Relaxed structures: R-3m NiCl2(0001) on C2/m NiPS3(001)

6 cells of NiCl2(0001) on 1 of NiPS3(001), with [01-10] along [100]; the film is strained by −2.8% and −2.9% in the plane and +3.1% along its normal. The learned potential PET-MAD placed the film on the substrate, for up to three pairs of terminations. DFT then relaxed up to 6 Å on each side of the interface, with the rest of the substrate held and the rest of the film rigid, and the same atoms of each slab alone.

The interface (48 Cl, 40 Ni, 16 P and 48 S atoms), relaxed in r2SCAN+rVV10:
152
Lattice="5.8008 0 0 0 10.0412 0 0 0 60.48" pbc="T T F"
S 5.338 2.51 7.443
S 2.437 7.531 7.443
S 2.509 0.794 7.451
S 2.509 4.227 7.451
S 5.409 5.814 7.451
S 5.409 9.248 7.451
P 1.52 2.51 7.894
P 4.42 7.531 7.894
Ni 4.413 0.839 8.973
Ni 4.413 4.181 8.973
Ni 1.512 5.86 8.973
Ni 1.512 9.202 8.973
P 1.505 2.51 10.053
P 4.405 7.531 10.053
S 0.516 0.794 10.495
S 3.488 2.51 10.503
S 0.516 4.227 10.495
S 3.416 5.814 10.495
S 0.587 7.531 10.503
S 3.416 9.248 10.495
S 4.422 0.794 13.781
S 1.45 2.51 13.773
S 4.422 4.227 13.781
S 1.521 5.814 13.781
S 4.35 7.531 13.773
S 1.521 9.248 13.781
P 3.433 2.51 14.223
P 0.532 7.531 14.223
Ni 0.525 0.839 15.303
Ni 0.525 4.181 15.303
Ni 3.425 5.86 15.303
Ni 3.425 9.202 15.303
P 3.418 2.51 16.382
P 0.517 7.531 16.382
S 2.429 0.794 16.825
S 5.401 2.51 16.833
S 2.429 4.227 16.825
S 5.329 5.814 16.825
S 2.5 7.531 16.833
S 5.329 9.248 16.825
S 0.534 0.794 20.11
S 3.363 2.51 20.103
S 0.534 4.227 20.11
S 3.434 5.814 20.11
S 0.462 7.531 20.103
S 3.434 9.248 20.11
P 5.345 2.51 20.553
P 2.445 7.531 20.553
Ni 2.438 0.839 21.632
Ni 2.438 4.181 21.632
Ni 5.338 5.86 21.632
Ni 5.338 9.202 21.632
P 5.331 2.51 22.712
P 2.43 7.531 22.712
S 4.342 0.794 23.154
S 1.513 2.51 23.162
S 4.342 4.227 23.154
S 1.441 5.814 23.154
S 4.413 7.531 23.162
S 1.441 9.248 23.154
S 2.448 0.79 26.437
S 5.27 2.511 26.43
S 2.448 4.232 26.438
S 5.35 5.809 26.438
S 2.372 7.531 26.431
S 5.349 9.253 26.438
P 1.457 2.511 26.879
P 4.359 7.531 26.88
Ni 4.35 0.84 27.963
Ni 4.35 4.182 27.963
Ni 1.45 5.861 27.963
Ni 1.45 9.202 27.963
P 1.446 2.511 29.042
P 4.348 7.531 29.042
S 0.452 0.792 29.486
S 3.431 2.512 29.495
S 0.452 4.231 29.487
S 3.354 5.812 29.487
S 0.532 7.532 29.495
S 3.354 9.251 29.486
Cl 2.449 0.878 32.69
Cl 5.349 2.552 32.691
Cl 2.449 4.226 32.691
Cl 5.349 5.899 32.691
Cl 2.449 7.572 32.691
Cl 5.349 9.246 32.69
Ni 3.415 2.552 34.05
Ni 0.515 7.573 34.05
Ni 3.416 9.246 34.05
Ni 0.516 0.879 34.05
Ni 0.516 4.225 34.05
Ni 3.416 5.9 34.05
Cl 4.383 0.879 35.409
Cl 1.482 2.552 35.41
Cl 4.383 4.226 35.409
Cl 1.482 5.899 35.409
Cl 4.383 7.573 35.41
Cl 1.483 9.246 35.409
Cl 0.516 0.879 38.536
Cl 3.416 2.553 38.536
Cl 0.516 4.226 38.536
Cl 3.416 5.9 38.536
Cl 0.516 7.573 38.536
Cl 3.416 9.247 38.536
Ni 4.383 0.879 39.896
Ni 1.482 2.553 39.896
Ni 4.383 4.226 39.896
Ni 1.482 5.9 39.896
Ni 4.383 7.573 39.896
Ni 1.482 9.247 39.896
Cl 2.449 0.879 41.256
Cl 5.35 2.553 41.256
Cl 2.449 4.226 41.256
Cl 5.35 5.9 41.256
Cl 2.449 7.573 41.256
Cl 5.35 9.247 41.256
Cl 4.383 0.879 44.412
Cl 1.482 2.553 44.412
Cl 4.383 4.226 44.412
Cl 1.482 5.9 44.412
Cl 4.383 7.573 44.412
Cl 1.482 9.247 44.412
Ni 2.449 0.879 45.772
Ni 5.35 2.553 45.772
Ni 2.449 4.226 45.772
Ni 5.35 5.9 45.772
Ni 2.449 7.573 45.772
Ni 5.35 9.247 45.772
Cl 0.516 0.879 47.132
Cl 3.416 2.553 47.132
Cl 0.516 4.226 47.132
Cl 3.416 5.9 47.132
Cl 0.516 7.573 47.132
Cl 3.416 9.247 47.132
Cl 2.449 0.879 50.289
Cl 5.35 2.553 50.289
Cl 2.449 4.226 50.289
Cl 5.35 5.9 50.289
Cl 2.449 7.573 50.289
Cl 5.35 9.247 50.289
Ni 0.516 0.879 51.648
Ni 3.416 2.553 51.648
Ni 0.516 4.226 51.648
Ni 3.416 5.9 51.648
Ni 0.516 7.573 51.648
Ni 3.416 9.247 51.648
Cl 4.383 0.879 53.009
Cl 1.482 2.553 53.009
Cl 4.383 4.226 53.009
Cl 1.482 5.9 53.009
Cl 4.383 7.573 53.009
Cl 1.482 9.247 53.009

The strained slab of R-3m NiCl2(0001) alone (48 Cl and 24 Ni atoms), relaxed in r2SCAN+rVV10:
72
Lattice="5.8008 0 0 0 10.0412 0 0 0 33.6" pbc="T T F"
Cl 2.45 0.879 6.625
Cl 5.35 2.553 6.625
Cl 2.45 4.226 6.625
Cl 5.35 5.9 6.625
Cl 2.45 7.573 6.625
Cl 5.35 9.247 6.625
Ni 0.516 0.879 7.986
Ni 3.416 2.553 7.986
Ni 0.516 4.226 7.986
Ni 3.416 5.9 7.986
Ni 0.516 7.573 7.986
Ni 3.416 9.247 7.986
Cl 4.383 0.879 9.345
Cl 1.483 2.553 9.345
Cl 4.383 4.226 9.345
Cl 1.483 5.9 9.345
Cl 4.383 7.573 9.345
Cl 1.483 9.247 9.345
Cl 0.516 0.879 12.502
Cl 3.416 2.553 12.502
Cl 0.516 4.226 12.502
Cl 3.416 5.9 12.502
Cl 0.516 7.573 12.502
Cl 3.416 9.247 12.502
Ni 4.383 0.879 13.862
Ni 1.483 2.553 13.862
Ni 4.383 4.226 13.862
Ni 1.483 5.9 13.862
Ni 4.383 7.573 13.862
Ni 1.483 9.247 13.862
Cl 2.45 0.879 15.222
Cl 5.35 2.553 15.222
Cl 2.45 4.226 15.222
Cl 5.35 5.9 15.222
Cl 2.45 7.573 15.222
Cl 5.35 9.247 15.222
Cl 4.383 0.879 18.378
Cl 1.483 2.553 18.378
Cl 4.383 4.226 18.378
Cl 1.483 5.9 18.378
Cl 4.383 7.573 18.378
Cl 1.483 9.247 18.378
Ni 2.45 0.879 19.738
Ni 5.35 2.553 19.738
Ni 2.45 4.226 19.738
Ni 5.35 5.9 19.738
Ni 2.45 7.573 19.738
Ni 5.35 9.247 19.738
Cl 0.516 0.879 21.098
Cl 3.416 2.553 21.098
Cl 0.516 4.226 21.098
Cl 3.416 5.9 21.098
Cl 0.516 7.573 21.098
Cl 3.416 9.247 21.098
Cl 2.45 0.879 24.255
Cl 5.35 2.553 24.255
Cl 2.45 4.226 24.255
Cl 5.35 5.9 24.255
Cl 2.45 7.573 24.255
Cl 5.35 9.247 24.255
Ni 0.516 0.879 25.614
Ni 3.416 2.553 25.614
Ni 0.516 4.226 25.614
Ni 3.416 5.9 25.614
Ni 0.516 7.573 25.614
Ni 3.416 9.247 25.614
Cl 4.383 0.879 26.975
Cl 1.483 2.553 26.975
Cl 4.383 4.226 26.975
Cl 1.483 5.9 26.975
Cl 4.383 7.573 26.975
Cl 1.483 9.247 26.975
